Relaxed crystal structures

Hf4BC3 (Pm-3m), relaxed in r2SCAN:
{"group": "Pm-3m", "cell": {"a": 4.681}, "sites": [["Hf", "1a", 0, 0, 0], ["Hf", "3c", 0, 0.5, 0.5], ["B", "1b", 0.5, 0.5, 0.5], ["C", "3d", 0.5, 0, 0]]}

Hf4Zr2C5 (C2/m), relaxed in r2SCAN:
{"group": "C2/m", "cell": {"a": 5.711, "b": 9.909, "c": 5.712, "beta": 109.24}, "sites": [["Hf", "8j", 0.2605, 0.174, 0.2547], ["Zr", "4i", 0.259, 0, 0.74], ["C", "2d", 0, 0.5, 0.5], ["C", "4g", 0, 0.331, 0], ["C", "4h", 0, 0.1699, 0.5]]}

Hf4Zr2N5 (C2/m), relaxed in r2SCAN:
{"group": "C2/m", "cell": {"a": 5.56, "b": 9.651, "c": 5.552, "beta": 109.24}, "sites": [["Hf", "8j", 0.2547, 0.1703, 0.2533], ["Zr", "4i", 0.2526, 0, 0.7475], ["N", "2d", 0, 0.5, 0.5], ["N", "4g", 0, 0.331, 0], ["N", "4h", 0, 0.172, 0.5]]}
